Relaxed structures from a DFT study of the (011) twin boundary in MnP-type NiSi

They can include metastable forms and reference structures, such as a clean host or a free molecule. Learned potentials proposed many of the starting structures, and made any amorphous part.

One form of the boundary (40 Ni and 40 Si atoms), relaxed in r2SCAN:
80
Lattice="5.111 0 0 0 6.4961 0 0 0 28.746" pbc="T T T"
Ni 3.794 2.108 0.169
Ni 1.317 5.356 0.169
Si 0.363 0.808 0.945
Si 4.748 4.056 0.945
Si 2.193 2.44 1.91
Si 2.918 5.688 1.91
Ni 3.872 1.14 2.687
Ni 1.239 4.388 2.687
Ni 1.315 0.554 3.025
Ni 3.796 3.802 3.025
Si 0.368 2.504 3.824
Si 4.743 5.752 3.824
Si 2.901 0.904 4.771
Si 2.21 4.152 4.771
Ni 3.871 2.833 5.544
Ni 1.24 6.081 5.544
Ni 1.337 2.284 5.927
Ni 3.774 5.532 5.927
Si 4.82 0.956 6.655
Si 0.291 4.204 6.655
Si 2.956 2.486 7.664
Si 2.155 5.734 7.664
Ni 3.833 0.516 8.614
Ni 1.278 1.162 8.614
Ni 1.278 3.764 8.614
Ni 3.833 4.41 8.614
Si 4.71 2.486 9.565
Si 0.401 5.734 9.565
Si 2.846 0.956 10.574
Si 2.265 4.204 10.574
Ni 1.218 2.284 11.302
Ni 3.893 5.532 11.302
Ni 3.795 2.833 11.684
Ni 1.316 6.081 11.684
Si 4.765 0.904 12.458
Si 0.346 4.152 12.458
Si 2.188 2.504 13.404
Si 2.923 5.752 13.404
Ni 1.241 0.554 14.203
Ni 3.87 3.802 14.203
Ni 3.794 1.14 14.542
Ni 1.317 4.388 14.542
Si 0.363 2.44 15.318
Si 4.748 5.688 15.318
Si 2.193 0.808 16.284
Si 2.918 4.056 16.284
Ni 3.872 2.108 17.06
Ni 1.239 5.356 17.06
Ni 1.315 2.694 17.398
Ni 3.796 5.942 17.398
Si 0.368 0.744 18.197
Si 4.743 3.993 18.197
Si 2.901 2.344 19.144
Si 2.21 5.592 19.144
Ni 3.871 0.415 19.917
Ni 1.24 3.663 19.917
Ni 1.337 0.964 20.3
Ni 3.774 4.212 20.3
Si 4.82 2.292 21.028
Si 0.291 5.54 21.028
Si 2.956 0.762 22.037
Si 2.155 4.01 22.037
Ni 1.278 2.086 22.987
Ni 3.833 2.733 22.987
Ni 3.833 5.334 22.987
Ni 1.278 5.981 22.987
Si 4.71 0.762 23.938
Si 0.401 4.01 23.938
Si 2.846 2.292 24.947
Si 2.265 5.54 24.947
Ni 1.218 0.964 25.675
Ni 3.893 4.212 25.675
Ni 3.795 0.415 26.057
Ni 1.316 3.663 26.057
Si 4.765 2.344 26.831
Si 0.346 5.592 26.831
Si 2.188 0.744 27.777
Si 2.923 3.993 27.777
Ni 1.241 2.694 28.576
Ni 3.87 5.942 28.576

The boundary's supercell (80 Ni and 80 Si atoms), relaxed in r2SCAN:
160
Lattice="5.111 6.4961 0 -5.111 6.4961 0 0 0 28.746" pbc="T T T"
Ni -1.315 2.111 0.168
Ni -3.793 5.359 0.168
Ni 1.318 5.359 0.168
Ni -1.314 8.607 0.168
Si 0.363 0.807 0.944
Si -0.361 4.056 0.944
Si 0.364 7.304 0.944
Si -0.361 10.553 0.944
Si -2.193 5.689 1.909
Si 2.919 5.689 1.909
Si -2.917 8.936 1.909
Si 2.194 8.936 1.909
Ni 1.24 4.385 2.685
Ni -1.238 7.634 2.686
Ni 3.873 7.634 2.686
Ni 1.24 10.882 2.685
Ni -1.314 3.804 3.024
Ni -3.796 7.052 3.025
Ni 1.315 7.052 3.025
Ni -1.314 10.301 3.025
Si 0.367 2.503 3.822
Si -0.367 5.751 3.823
Si 0.367 8.999 3.822
Si -0.367 12.247 3.823
Si -2.904 4.155 4.769
Si 2.207 4.155 4.769
Si -2.209 7.402 4.769
Si 2.902 7.402 4.769
Ni -1.242 2.835 5.541
Ni -3.872 6.084 5.544
Ni 1.239 6.083 5.543
Ni -1.241 9.331 5.542
Ni 1.336 2.288 5.927
Ni -1.339 5.536 5.926
Ni 3.772 5.536 5.927
Ni 1.335 8.783 5.926
Si -0.292 0.959 6.653
Si 0.288 4.207 6.653
Si -0.292 7.454 6.653
Si 0.288 10.703 6.652
Si -2.959 5.737 7.663
Si 2.152 5.736 7.663
Si -2.155 8.985 7.663
Si 2.955 8.985 7.662
Ni 1.276 3.765 8.613
Ni -1.28 4.413 8.614
Ni -1.28 7.015 8.614
Ni 3.832 7.015 8.613
Ni -3.835 7.661 8.613
Ni 1.276 7.661 8.612
Ni 1.276 10.262 8.613
Ni -1.28 10.91 8.614
Si -0.404 2.488 9.563
Si 0.4 5.737 9.563
Si -0.403 8.985 9.564
Si 0.399 12.233 9.563
Si -2.847 4.206 10.573
Si 2.264 4.207 10.573
Si -2.268 7.455 10.574
Si 2.844 7.454 10.574
Ni 1.216 2.288 11.299
Ni -1.221 5.535 11.298
Ni 3.891 5.535 11.3
Ni 1.216 8.783 11.299
Ni -1.317 2.835 11.683
Ni -3.798 6.082 11.683
Ni 1.314 6.083 11.684
Ni -1.318 9.331 11.684
Si -0.349 0.906 12.457
Si 0.345 4.154 12.457
Si -0.35 7.402 12.457
Si 0.346 10.65 12.457
Si -2.19 5.75 13.403
Si 2.92 5.751 13.404
Si -2.924 8.999 13.404
Si 2.187 8.999 13.403
Ni -1.242 3.804 14.202
Ni -3.872 7.052 14.201
Ni 1.239 7.052 14.201
Ni -1.242 10.3 14.202
Ni 1.314 4.385 14.541
Ni -1.318 7.633 14.541
Ni 3.793 7.634 14.541
Ni 1.315 10.881 14.541
Si 0.361 2.44 15.317
Si -0.364 5.688 15.317
Si 0.361 8.936 15.317
Si -0.363 12.185 15.317
Si -2.194 4.056 16.282
Si 2.917 4.056 16.282
Si -2.919 7.304 16.282
Si 2.193 7.303 16.282
Ni -1.24 2.111 17.058
Ni -3.873 5.359 17.059
Ni 1.238 5.359 17.059
Ni -1.24 8.607 17.058
Ni 1.314 2.692 17.398
Ni -1.315 5.94 17.398
Ni 3.796 5.94 17.398
Ni 1.314 9.188 17.397
Si 0.367 0.745 18.196
Si -0.367 3.993 18.195
Si 0.367 7.241 18.196
Si -0.367 10.489 18.195
Si -2.902 5.59 19.142
Si 2.209 5.59 19.142
Si -2.207 8.837 19.142
Si 2.904 8.837 19.142
Ni 1.241 3.661 19.915
Ni -1.239 6.909 19.916
Ni 3.872 6.909 19.917
Ni 1.242 10.158 19.914
Ni -1.335 4.209 20.299
Ni -3.772 7.456 20.3
Ni 1.339 7.456 20.299
Ni -1.336 10.704 20.3
Si -0.288 2.289 21.025
Si 0.292 5.538 21.026
Si -0.288 8.785 21.026
Si 0.292 12.033 21.026
Si -2.955 4.007 22.035
Si 2.155 4.008 22.036
Si -2.152 7.256 22.036
Si 2.959 7.256 22.036
Ni 1.28 2.083 22.987
Ni -1.276 2.73 22.986
Ni -1.276 5.331 22.985
Ni 3.835 5.331 22.986
Ni -3.832 5.978 22.986
Ni 1.28 5.978 22.987
Ni 1.28 8.579 22.987
Ni -1.276 9.227 22.986
Si -0.399 0.759 23.936
Si 0.403 4.007 23.937
Si -0.4 7.256 23.936
Si 0.404 10.504 23.936
Si -2.844 5.538 24.947
Si 2.268 5.537 24.947
Si -2.264 8.786 24.946
Si 2.847 8.786 24.946
Ni -1.216 4.209 25.672
Ni -3.891 7.457 25.673
Ni 1.221 7.457 25.671
Ni -1.216 10.704 25.672
Ni 1.318 3.661 26.057
Ni -1.314 6.909 26.057
Ni 3.798 6.91 26.056
Ni 1.317 10.158 26.056
Si -0.346 2.343 26.83
Si 0.35 5.59 26.83
Si -0.345 8.838 26.83
Si 0.349 12.086 26.83
Si -2.187 3.993 27.776
Si 2.924 3.993 27.777
Si -2.92 7.242 27.777
Si 2.19 7.242 27.776
Ni 1.242 2.692 28.575
Ni -1.239 5.94 28.574
Ni 3.872 5.94 28.574
Ni 1.242 9.189 28.575

The cleaved cell (40 Ni and 40 Si atoms), relaxed in r2SCAN:
80
Lattice="5.111 0 0 0 6.4961 0 0 0 41.746" pbc="T T F"
Si 2.964 2.457 7.138
Si 2.153 5.705 7.138
Ni 3.832 0.511 7.925
Ni 1.285 3.759 7.925
Ni 1.348 1.148 8.153
Ni 3.768 4.396 8.153
Si 4.764 2.459 8.852
Si 0.353 5.707 8.852
Si 2.889 0.972 9.899
Si 2.228 4.22 9.899
Ni 1.234 2.288 10.671
Ni 3.883 5.536 10.671
Ni 3.806 2.86 10.986
Ni 1.31 6.108 10.986
Si 4.757 0.925 11.772
Si 0.36 4.173 11.772
Si 2.203 2.567 12.737
Si 2.914 5.815 12.737
Ni 1.241 0.624 13.523
Ni 3.875 3.872 13.523
Ni 3.797 1.207 13.852
Ni 1.319 4.455 13.852
Si 0.365 2.511 14.641
Si 4.752 5.759 14.641
Si 2.199 0.869 15.603
Si 2.917 4.117 15.603
Ni 3.875 2.171 16.377
Ni 1.242 5.419 16.377
Ni 1.317 2.752 16.729
Ni 3.799 6 16.729
Si 0.369 0.804 17.515
Si 4.748 4.052 17.515
Si 2.909 2.4 18.465
Si 2.208 5.648 18.465
Ni 3.874 0.468 19.24
Ni 1.243 3.716 19.24
Ni 1.339 1.022 19.616
Ni 3.778 4.27 19.616
Si 4.818 2.347 20.349
Si 0.298 5.595 20.349
Si 2.955 0.807 21.357
Si 2.161 4.055 21.357
Ni 1.278 2.13 22.3
Ni 3.835 2.772 22.318
Ni 3.838 5.378 22.3
Ni 1.282 6.02 22.318
Si 4.712 0.802 23.258
Si 0.404 4.05 23.258
Si 2.848 2.32 24.274
Si 2.269 5.568 24.274
Ni 1.221 0.989 24.992
Ni 3.895 4.237 24.992
Ni 3.799 0.443 25.379
Ni 1.317 3.691 25.379
Si 4.771 2.37 26.153
Si 0.345 5.618 26.153
Si 2.192 0.768 27.1
Si 2.924 4.016 27.1
Ni 1.244 2.713 27.901
Ni 3.873 5.961 27.901
Ni 3.796 2.131 28.233
Ni 1.321 5.379 28.233
Si 0.357 0.825 29.01
Si 4.76 4.073 29.01
Si 2.198 2.424 29.98
Si 2.918 5.672 29.98
Ni 3.865 1.113 30.767
Ni 1.251 4.361 30.767
Ni 1.325 0.536 31.075
Ni 3.791 3.784 31.075
Si 0.338 2.47 31.85
Si 4.779 5.718 31.85
Si 2.904 0.702 32.899
Si 2.212 3.95 32.899
Ni 3.904 2.637 33.593
Ni 1.212 5.885 33.593
Ni 1.277 2.004 33.827
Ni 3.84 5.252 33.827
Si 4.708 0.7 34.608
Si 0.408 3.948 34.608
